Relaxed surfaces of Cu6Sn5 (C2/c)

Miller indices refer to the conventional cell with roughly a = 11.0 Å, b = 7.3 Å, c = 9.8 Å, beta = 98.8°. A slab's termination, or an adsorbate's site, needn't be the most stable one. Unless it was free, the lattice is the bulk crystal's, which may come from another functional.

A (510) slab (60 Cu and 50 Sn atoms), relaxed in r2SCAN:
110
Lattice="9.8331 0 0 0.8208 18.9814 0 0 0 23.5382" pbc="T T F"
Sn 6.683 7.551 7.145
Sn 4.694 11.763 7.176
Sn 3.077 15.635 7.159
Sn 0.417 0.192 7.314
Sn 8.528 3.926 7.394
Cu 1.607 7.821 7.498
Cu 7.792 1.279 7.611
Sn 9.567 13.859 7.602
Sn 7.977 17.618 7.591
Cu 6.025 5.036 7.675
Cu 4.146 9.021 7.732
Cu 7.278 12.482 7.721
Cu 2.397 12.938 7.732
Cu 10.438 16.537 7.724
Cu 2.815 1.42 7.764
Sn 5.322 2.415 7.83
Cu 1.023 5.386 7.85
Cu 9.117 8.873 7.775
Sn 1.704 10.353 7.811
Cu 5.523 16.523 7.784
Sn 3.654 6.292 7.861
Cu 6.496 10.022 7.983
Sn 2.198 3.476 9.177
Sn 6.611 14.519 9.15
Sn 4.656 18.563 9.203
Cu 1.602 14.72 9.332
Sn 8.582 10.932 9.381
Cu 6.437 0.491 9.578
Sn 10.037 7.171 9.596
Cu 9.018 15.826 9.635
Cu 4.623 4.482 9.683
Cu 7.591 8.322 9.675
Cu 2.708 8.383 9.707
Cu 5.948 11.922 9.747
Cu 1.029 12.222 9.721
Cu 4.123 15.878 9.714
Cu 1.506 0.871 9.814
Sn 8.794 1.857 9.898
Cu 9.621 4.502 9.872
Sn 7.214 5.667 9.874
Cu 6.647 17 10.049
Sn 1.73 17.271 10
Sn 3.679 13.216 10.073
Sn 5.152 9.384 10.19
Sn 5.707 2.487 11.142
Sn 3.717 6.533 11.251
Sn 2.191 10.427 11.288
Sn 8.615 17.877 11.44
Cu 0.85 2.763 11.509
Sn 10.054 14.101 11.536
Cu 6.312 7.504 11.709
Cu 7.636 15.238 11.686
Cu 2.728 15.268 11.669
Cu 5.928 18.88 11.666
Cu 0.238 0.223 11.829
Cu 3.275 3.864 11.769
Cu 8.191 3.864 11.769
Cu 1.443 7.828 11.872
Cu 4.643 11.44 11.869
Cu 9.568 11.47 11.852
Cu 5.699 4.964 12.029
Sn 7.15 12.607 12.003
Sn 8.588 8.831 12.098
Sn 5.18 16.282 12.25
Sn 2.833 1.194 12.287
Sn 0.843 5.24 12.397
Sn 2.219 17.325 13.348
Sn 5.641 9.437 13.538
Cu 0.723 9.708 13.489
Sn 3.691 13.492 13.466
Sn 7.589 5.87 13.64
Sn 9.169 2.06 13.664
Cu 6.762 3.225 13.667
Cu 5.043 6.856 13.724
Cu 3.248 10.83 13.824
Cu 6.341 14.486 13.817
Cu 1.423 14.787 13.791
Cu 4.663 18.326 13.831
Sn 6.346 0.556 13.943
Cu 1.927 3.245 13.855
Cu 8.186 10.882 13.904
Cu 9.613 18.387 13.863
Cu 9.946 7.236 13.96
Cu 5.769 11.988 14.207
Sn 8.622 15.776 14.157
Sn 2.715 8.146 14.335
Sn 4.352 4.251 14.362
Sn 0.76 12.189 14.388
Cu 0.875 16.687 15.555
Sn 2.896 1.435 15.677
Cu 5.527 2.341 15.688
Sn 1.228 5.312 15.708
Sn 5.666 16.355 15.728
Cu 3.734 6.307 15.774
Cu 1.847 10.185 15.754
Cu 6.766 10.171 15.814
Cu 4.974 13.771 15.806
Cu 9.926 14.227 15.817
Cu 3.225 17.688 15.806
Cu 8.087 17.835 15.764
Cu 0.525 2.691 15.864
Cu 8.591 6.448 15.927
Sn 9.227 9.091 15.947
Sn 7.637 12.85 15.936
Cu 5.763 18.887 16.041
Sn 7.855 3.801 16.145
Sn 6.133 7.535 16.225
Sn 9.7 0.176 16.393
Sn 4.294 11.073 16.379
Sn 2.677 14.945 16.362

A (100) slab (24 Cu and 20 Sn atoms), relaxed in r2SCAN:
44
Lattice="7.2752 0 0 0 9.8331 0 0 0 24.3518" pbc="T T F"
Sn 0.955 2.353 7.22
Sn 6.32 7.269 7.22
Cu 7.073 4.682 7.499
Cu 0.202 9.599 7.499
Sn 4.611 3.861 8.086
Sn 2.664 8.777 8.086
Cu 3.336 1.584 8.433
Cu 3.939 6.5 8.433
Sn 5.807 0.925 9.175
Sn 1.468 5.842 9.175
Cu 1.185 0.826 9.556
Cu 7.169 3.343 9.57
Cu 6.09 5.743 9.556
Cu 0.106 8.26 9.57
Cu 3.468 0.201 10.549
Cu 3.807 5.118 10.549
Sn 2.403 2.893 10.585
Sn 4.872 7.81 10.585
Cu 7.227 1.867 11.565
Cu 0.049 6.784 11.565
Sn 6.125 4.328 11.827
Sn 1.15 9.244 11.827
Sn 4.788 1.401 12.525
Sn 2.487 6.318 12.525
Cu 3.686 3.862 12.787
Cu 3.589 8.779 12.787
Cu 7.106 0.611 13.803
Sn 1.235 2.836 13.767
Cu 0.169 5.528 13.803
Sn 6.04 7.753 13.767
Cu 3.743 2.386 14.782
Cu 2.452 4.903 14.796
Cu 3.532 7.303 14.782
Cu 4.823 9.819 14.796
Sn 5.105 4.804 15.177
Sn 2.17 9.72 15.177
Cu 0.302 4.145 15.919
Cu 6.973 9.062 15.919
Sn 6.301 1.868 16.266
Sn 0.974 6.785 16.266
Cu 3.84 1.047 16.853
Cu 3.435 5.964 16.853
Sn 2.682 3.376 17.132
Sn 4.593 8.293 17.132

A (110) slab (24 Cu and 20 Sn atoms), relaxed in r2SCAN with the first 16 atoms held:
44
Lattice="6.5878 0 0 -1.2252 9.7565 0 0 0 26.237" pbc="T T F"
Cu 5.02 7.236 11.469
Cu 0.7 8.602 11.636
Sn 5.483 2.339 11.694
Cu 1.277 3.719 11.691
Sn 3.594 5.049 11.877
Sn 0.543 6.087 12.725
Cu 2.775 7.583 12.75
Cu 3.187 2.68 13.052
Sn 5.034 9.245 13.185
Sn 2.899 0.007 13.844
Cu 4.746 6.572 13.976
Cu 5.158 1.669 14.278
Sn 0.802 3.165 14.304
Sn 4.339 4.203 15.152
Cu 0.069 5.533 15.338
Sn 2.45 6.913 15.335
Sn 2.495 9.512 7.318
Sn 0.259 0.506 7.764
Cu 2.509 2.01 8.289
Sn 4.71 3.659 8.278
Cu 2.054 7.066 8.285
Sn 1.823 4.605 9.044
Sn -0.336 7.571 9.095
Cu 4.66 1.216 9.385
Cu 4.064 6.036 9.395
Cu 0.298 2.557 9.485
Sn 2.977 8.471 10.197
Cu 0.01 0.043 10.514
Cu -0.596 4.873 10.47
Sn 2.373 1.382 10.855
Cu 0.651 0.709 15.434
Cu 2.876 2.033 15.532
Sn 5.57 7.951 16.184
Cu 1.968 4.326 16.494
Cu 1.343 9.2 16.512
Sn 4.869 0.739 16.912
Cu 1.014 6.833 17.529
Cu 3.241 8.007 17.609
Cu 3.945 3.282 17.663
Sn -0.322 4.657 17.931
Sn 1.88 1.644 17.977
Cu 6.066 2.244 18.483
Cu 5.273 6.935 18.508
Sn 3.064 5.582 18.688

A (20-1) slab (36 Cu and 30 Sn atoms), relaxed in r2SCAN with the first 22 atoms held:
66
Lattice="7.2752 0 0 -3.6376 10.5221 0 0 0 28.431" pbc="T T F"
Cu 3.638 2.1 12.235
Cu -0.182 4.239 12.232
Cu 3.605 6.211 12.215
Cu -3.456 10.483 12.238
Cu 0.033 8.511 12.256
Sn 1.133 6.309 13.33
Sn 1.184 2.307 13.482
Sn -2.454 8.204 13.526
Cu -1.176 10.516 13.504
Sn 1.446 10.516 13.504
Sn 4.77 4.201 13.678
Cu 0.182 0.028 14.77
Cu 3.671 2 14.753
Cu -0.033 4.3 14.793
Cu 3.456 6.272 14.776
Cu 0 8.411 14.773
Sn 6.142 2.098 15.867
Sn -1.446 6.305 16.042
Cu 1.176 6.305 16.042
Sn 2.454 8.618 16.019
Sn 2.454 3.993 16.064
Sn -1.133 10.512 16.216
Sn 3.372 6.375 6.925
Cu 3.303 10.332 7.488
Sn 2.118 3.584 7.939
Sn 0.589 10.31 7.926
Sn 6.397 2.278 7.962
Sn -1.073 6.477 7.964
Cu 1.8 0.905 8.282
Cu 4.708 4.287 8.471
Cu 2.473 8.324 8.498
Cu -2.231 8.808 8.572
Cu 1.397 6.104 8.857
Cu 3.713 2.168 9.629
Cu -0.223 4.338 9.642
Cu 0.14 8.299 9.649
Cu 3.77 6.379 9.666
Cu -3.591 10.44 9.811
Sn -1.062 10.497 10.721
Sn 2.188 4.203 10.915
Sn 6.125 1.937 10.972
Cu 4.795 4.201 10.983
Sn -1.214 6.524 11.048
Sn 2.462 8.387 11.072
Cu 0.035 0.114 17.295
Cu 3.785 2.047 17.302
Cu -0.024 4.228 17.291
Cu 3.459 6.301 17.285
Cu 0.033 8.325 17.275
Sn -2.463 8.404 18.35
Cu 6.09 2.123 18.508
Sn 4.781 4.4 18.744
Sn 1.432 2.089 18.789
Sn 1.214 10.323 18.773
Sn 1.161 6.3 18.878
Cu -0.004 4.119 19.82
Cu -3.564 10.476 19.834
Cu 3.847 2.103 19.86
Cu 3.602 6.445 19.887
Cu -0.152 8.364 19.889
Cu -2.449 8.429 20.905
Sn 2.456 4.19 21.034
Sn 2.528 0.16 21.139
Sn -1.21 6.114 21.145
Sn 6.245 2.02 21.237
Sn 2.222 8.462 21.155

A (11-1) slab (48 Cu and 40 Sn atoms), relaxed in r2SCAN:
88
Lattice="6.5878 0 0 2.6909 22.103 0 0 0 24.9524" pbc="T T F"
Sn 3.682 19.231 7.377
Cu 9.035 21.592 7.369
Sn 2.338 8.171 7.476
Sn 6.673 20.539 7.641
Sn 5.278 9.396 7.709
Cu 4.476 14.898 8.023
Cu 3.141 3.828 8.075
Cu 6.618 7.249 8.45
Sn 0.743 4.696 8.484
Sn 2.07 15.758 8.459
Cu 7.928 18.316 8.453
Sn 4.292 6.103 8.679
Sn 5.625 17.164 8.651
Cu 3.155 10.584 8.78
Cu 4.53 21.635 8.751
Cu 7.516 9.491 9.307
Cu 6.476 14.492 9.41
Sn 6.203 1.064 9.469
Cu 5.134 3.492 9.474
Sn 7.578 12.096 9.475
Cu 8.932 20.406 9.484
Sn 2.843 1.813 9.72
Sn 4.196 12.871 9.657
Cu 3.292 17.917 9.915
Cu 1.935 6.808 9.975
Cu 5.316 10.464 10.188
Cu 6.679 21.494 10.195
Cu 4.237 15.486 10.409
Cu 2.934 4.425 10.476
Cu 1.993 14.276 10.819
Cu 0.655 3.237 10.858
Sn 6.161 7.892 10.966
Sn 3.067 9.11 10.954
Sn 7.481 18.89 11.001
Sn 4.466 20.197 11.016
Cu 3.895 6.619 11.477
Cu 5.21 17.647 11.451
Cu 7.337 10.338 11.724
Cu 8.708 21.468 11.727
Sn 6.341 15.22 12.028
Sn 5.018 4.201 12.116
Sn 1.458 5.431 12.333
Sn 2.794 16.468 12.31
Cu 2.573 2.879 12.496
Cu 3.914 13.94 12.456
Sn 3.692 0.351 12.642
Sn 5.029 11.388 12.619
Sn 8.056 12.618 12.836
Sn 6.733 1.599 12.924
Cu 5.737 6.481 13.229
Cu 7.058 17.454 13.226
Cu 2.592 10.2 13.476
Cu 3.968 21.275 13.501
Sn 4.711 18.725 13.936
Sn 3.42 7.709 13.999
Sn 6.913 8.927 13.987
Sn 8.284 20.032 13.951
Cu 4.494 2.543 14.133
Cu 5.832 13.582 14.094
Cu 2.25 1.333 14.543
Cu 3.553 12.394 14.476
Cu 1.17 6.355 14.765
Cu 2.498 17.427 14.758
Cu 4.552 10.011 14.978
Cu 5.886 21.005 15.038
Sn 3.644 15.006 15.232
Sn 2.29 3.948 15.296
Cu 6.599 2.327 15.543
Sn 5.497 4.723 15.478
Cu 7.94 13.327 15.478
Sn 6.872 15.755 15.483
Cu 6.833 18.516 15.468
Cu 5.559 7.328 15.646
Cu 3.332 6.235 16.172
Cu 4.647 17.287 16.202
Sn 2.194 10.715 16.273
Sn 3.552 21.758 16.302
Sn 4.416 1.061 16.494
Cu 6.457 9.57 16.503
Sn 5.744 12.123 16.469
Cu 7.837 20.606 16.5
Cu 2.01 1.921 16.929
Cu 3.346 12.991 16.877
Sn 1.209 7.423 17.244
Sn 2.504 18.383 17.311
Sn 4.148 8.648 17.477
Cu 6.731 17.33 17.583
Sn 5.496 19.691 17.575

A (111) slab (36 Cu and 30 Sn atoms), relaxed in r2SCAN with the first 27 atoms held:
66
Lattice="6.5878 0 0 2.792 11.9089 0 0 0 28.935" pbc="T T F"
Cu 8.549 9.416 11.701
Sn 6.165 0.145 11.891
Sn 5.526 3.905 12.092
Cu 3.933 7.922 12.244
Cu 1.002 2.236 12.649
Cu 6.008 6.479 12.687
Sn 6.165 9.199 13.026
Sn 3.114 0.609 13.148
Cu 1.345 4.904 13.087
Cu 3.271 3.329 13.486
Cu 8.276 7.571 13.525
Cu 5.346 1.885 13.93
Sn 3.752 5.903 14.082
Sn 3.114 9.663 14.283
Cu 0.729 0.392 14.473
Sn 1.017 3.097 15.147
Cu 5.432 10.714 15.118
Sn 6.828 6.309 15.309
Cu 7.321 9.107 15.563
Sn 7.813 11.905 15.816
Sn 4.245 3.208 15.979
Cu 2.622 7.5 16.007
Cu 4.532 5.913 16.653
Sn 4.939 8.551 16.843
Sn 1.509 0.402 17.044
Cu 6.504 4.42 17.196
Cu 6.365 10.642 17.601
Sn 3.083 7.44 7.281
Cu 8.099 11.506 7.736
Cu 5.076 5.774 7.848
Cu 3.503 10.034 7.886
Sn 0.962 0.87 8
Sn 7.077 4.021 8.133
Cu 5.354 8.42 8.298
Cu 7.307 6.779 8.509
Cu 5.736 11.06 8.571
Cu 2.761 5.354 8.934
Sn 7.749 9.325 9.024
Sn 4.264 1.322 9.293
Cu 4.756 3.9 9.538
Cu 6.615 2.255 10.205
Sn 4.995 6.571 10.228
Sn 4.272 9.87 10.417
Cu 1.949 0.691 10.622
Sn 2.39 3.5 10.774
Sn 1.687 6.716 11.018
Cu 6.668 11.016 11.07
Cu 2.027 2.957 17.638
Sn 2.144 5.647 17.935
Cu 3.895 1.344 18.059
Sn 8.473 9.002 18.206
Cu 4.258 4.028 18.43
Cu 8.637 11.69 18.388
Sn 6.342 2.339 18.935
Cu 4.147 10.346 18.953
Sn 5.609 6.198 19.397
Cu 6.038 8.775 19.382
Cu 7.981 7.117 20.013
Sn 6.457 11.425 20.196
Sn 2.937 2.674 20.386
Cu 3.24 5.489 20.397
Sn 3.661 8.312 20.741
Cu 5.236 3.969 20.789
Sn 2.95 11.759 20.946
Cu 7.124 2.446 21.358
Sn 7.523 5.016 21.68

A (11-2) slab (36 Cu and 30 Sn atoms), relaxed in r2SCAN with the first 26 atoms held:
66
Lattice="6.5878 0 0 -2.6717 14.9219 0 0 0 25.9423" pbc="T T F"
Sn -0.423 8.683 10.898
Cu 0.729 11.277 10.895
Cu 5.158 4.046 11.092
Sn 1.509 13.838 11.126
Sn -1.567 12.577 11.415
Cu 2.914 5.287 11.562
Cu 1.926 0.25 11.83
Cu 3.847 7.753 11.866
Sn -0.329 1.882 12.217
Sn 2.899 2.72 12.184
Cu 2.639 11.771 12.535
Cu 0.645 4.351 12.571
Cu 3.573 14.236 12.839
Sn 1.466 6.946 12.986
Cu 4 0.556 13.309
Sn 4.978 5.686 13.275
Cu -0.83 8.247 13.506
Sn 0.322 10.84 13.503
Sn 3.373 9.545 13.847
Cu 2.571 4.601 14.177
Cu -2.059 12.062 14.177
Sn -0.903 14.579 14.506
Cu 5.972 0.956 14.847
Sn 2.147 13.284 14.85
Cu 1.141 8.647 15.044
Sn 0.164 3.517 15.078
Sn -1.275 9.037 7.338
Sn 2.342 7.828 7.488
Cu -0.275 14.142 7.596
Cu 0.367 0.598 7.956
Cu 3.197 10.444 8.009
Sn 4.078 12.944 8.094
Sn 1.064 12.078 8.165
Cu 1.127 2.981 8.319
Cu 0.016 7.235 8.726
Cu 2.009 14.59 8.662
Sn 5.305 2.323 8.92
Cu 0.965 9.626 8.894
Sn 2.527 1.113 9.313
Cu -1.25 10.906 9.35
Sn 4.236 6.27 9.367
Cu 3.18 3.723 9.578
Sn 0.783 5.011 9.836
Cu 1.953 7.474 10.298
Cu 3.889 14.847 10.337
Sn 3.098 9.94 10.59
Sn 3.759 2.257 15.334
Cu -1.111 9.933 15.429
Cu 4.503 4.905 15.786
Cu -0.137 12.322 15.789
Sn -1.027 7.346 16.331
Sn 2.282 6.539 16.369
Cu 1.209 1.397 16.479
Cu 3.254 9.006 16.473
Cu 2.219 3.85 16.603
Sn 4.142 11.699 17.101
Cu 0.053 5.101 17.262
Cu 1.849 12.892 17.349
Sn 1.085 10.299 17.369
Sn 5.462 0.536 17.552
Cu -1.313 9.46 17.832
Sn -0.414 14.162 17.785
Cu 3.177 1.802 17.883
Sn 4.512 4.013 18.423
Cu 2.164 5.142 18.627
Sn 0.798 2.836 18.82

A (021) slab (36 Cu and 30 Sn atoms), relaxed in r2SCAN with the first 26 atoms held:
66
Lattice="10.9848 0 0 4.0229 10.3809 0 0 0 24.38" pbc="T T F"
Cu 3.208 7.318 10.258
Sn 5.989 3.871 10.426
Sn 7.629 0.424 10.547
Cu 11.803 8.129 10.72
Cu 5.125 1.414 10.871
Sn 12.387 5.458 10.965
Cu 9.515 9.106 11.121
Sn 2.621 2.373 11.276
Cu 9.883 6.418 11.37
Cu 7.228 10.083 11.522
Sn 7.379 7.407 11.695
Sn 9.019 3.96 11.816
Cu 0.815 0.514 11.984
Cu 9.435 1.362 12.302
Sn 4.39 6.062 12.321
Sn 13.777 8.959 12.33
Cu 7.045 2.279 12.485
Cu 4.758 3.278 12.824
Cu 2.47 4.278 13.163
Sn 5.125 0.495 13.327
Cu 11.065 5.195 13.347
Sn 10.746 7.979 13.319
Cu 8.7 6.043 13.664
Sn 11.481 2.596 13.833
Sn 6.16 9.53 13.954
Cu 6.311 6.855 14.127
Sn 1.975 1.599 7.37
Cu 10.578 2.692 7.641
Sn 6.909 6.801 7.669
Cu 6.247 9.388 7.656
Sn 8.127 3.648 7.897
Cu 14.94 10.369 7.914
Cu 4.38 7.732 8.028
Cu 8.716 1.056 8.243
Sn 12.861 8.725 8.294
Sn 3.644 5.268 8.443
Cu 6.354 1.854 8.686
Sn 8.496 10.239 8.736
Sn 9.967 7.362 8.807
Cu 3.957 2.622 8.921
Cu 1.624 3.594 9.082
Cu 10.287 4.551 9.404
Cu 8.003 5.565 9.794
Sn 10.685 1.825 9.989
Cu 5.587 6.436 10.004
Sn 5.221 9.179 10.035
Cu 10.605 0.086 14.213
Sn 6.903 4.244 14.312
Cu 4.013 7.781 14.545
Sn 8.07 0.938 14.72
Cu 4.397 5.161 14.662
Cu 12.716 8.751 14.911
Sn 12.731 6.109 15.278
Sn 3.437 2.69 15.408
Cu 10.234 9.544 15.378
Cu 3.924 0.098 15.659
Cu 1.472 0.969 15.747
Sn 9.825 4.683 15.79
Sn 8.265 7.7 15.796
Cu 10.154 1.937 16.011
Cu 7.899 2.959 16.353
Cu 5.604 3.923 16.575
Sn 5.406 6.755 16.735
Sn 14.674 9.524 16.695
Cu 3.412 4.922 16.846
Sn 5.936 1.316 17.03

A (110) slab (48 Cu and 40 Sn atoms), relaxed in r2SCAN:
88
Lattice="6.5878 0 0 -2.4503 19.5129 0 0 0 27.0288" pbc="T T F"
Sn 2.547 9.542 7.325
Sn -0.976 10.241 7.809
Cu 2.085 7.143 8.283
Cu 1.297 11.731 8.284
Sn 3.527 13.422 8.277
Sn 4.917 3.695 8.354
Cu 2.674 2.434 8.554
Sn 0.512 14.316 8.686
Sn -1.584 17.249 9.009
Sn 1.717 4.756 9.111
Sn -0.326 7.572 9.114
Cu 4.695 1.27 9.423
Cu 4.075 6.03 9.368
Cu 3.462 10.996 9.418
Cu 2.749 15.723 9.429
Cu 0.369 2.51 9.53
Cu -0.904 12.286 9.542
Sn 1.882 18.232 9.818
Sn 3.024 8.482 10.227
Cu -1.731 14.72 10.366
Cu -0.002 0.061 10.487
Cu -0.606 4.948 10.556
Cu -1.194 9.823 10.589
Cu 0.476 16.121 10.57
Sn 2.375 1.296 10.816
Sn 1.184 11.168 10.855
Cu 3.837 17 11.437
Cu 5.081 7.261 11.507
Cu -0.522 18.283 11.485
Cu 0.115 13.558 11.593
Sn 5.489 2.409 11.69
Cu 1.28 3.747 11.714
Cu 0.718 8.617 11.658
Sn 4.294 12.117 11.744
Sn 3.575 5.048 11.847
Sn 2.505 14.744 11.868
Cu 1.559 17.348 12.612
Sn 0.567 6.129 12.725
Cu 2.814 7.606 12.758
Sn -0.761 15.836 12.86
Cu 3.184 2.657 13.024
Cu 2.01 12.447 13.08
Sn 3.756 18.988 13.127
Sn 5.08 9.255 13.281
Sn 0.403 19.51 13.748
Sn 1.727 9.777 13.901
Cu 3.473 16.318 13.948
Cu 4.75 6.595 14.005
Sn -0.344 12.929 14.169
Cu 5.119 1.646 14.27
Sn 0.778 3.123 14.304
Cu 3.924 11.417 14.417
Sn 4.358 4.204 15.182
Sn 2.978 14.021 15.161
Cu 0.065 5.505 15.314
Sn 2.445 6.843 15.339
Sn 1.189 16.648 15.284
Cu 0.627 0.635 15.37
Cu -1.22 15.207 15.435
Cu 2.852 1.991 15.522
Cu -0.583 10.482 15.544
Cu 1.646 11.765 15.591
Sn 5.558 7.956 16.212
Sn 4.299 17.597 16.174
Cu 0.089 18.942 16.44
Cu 1.951 4.304 16.472
Cu 1.347 9.191 16.542
Cu -1.581 12.644 16.459
Cu 0.626 14.045 16.662
Sn 4.909 0.77 16.802
Sn 3.601 10.533 17.211
Cu 0.976 6.742 17.499
Cu -0.201 16.479 17.486
Cu 3.238 7.982 17.606
Cu 2.734 13.042 17.599
Cu 2.021 17.769 17.61
Cu 3.858 3.222 17.661
Sn 1.671 1.68 17.915
Sn -0.371 4.496 17.918
Sn 0.479 11.516 18.02
Sn -1.617 14.449 18.342
Cu 5.259 6.818 18.474
Cu 5.848 2.109 18.746
Sn 3.016 5.557 18.675
Cu 4.186 17.034 18.745
Sn 1.956 15.343 18.752
Sn -0.129 18.524 19.219
Sn 2.936 19.223 19.704
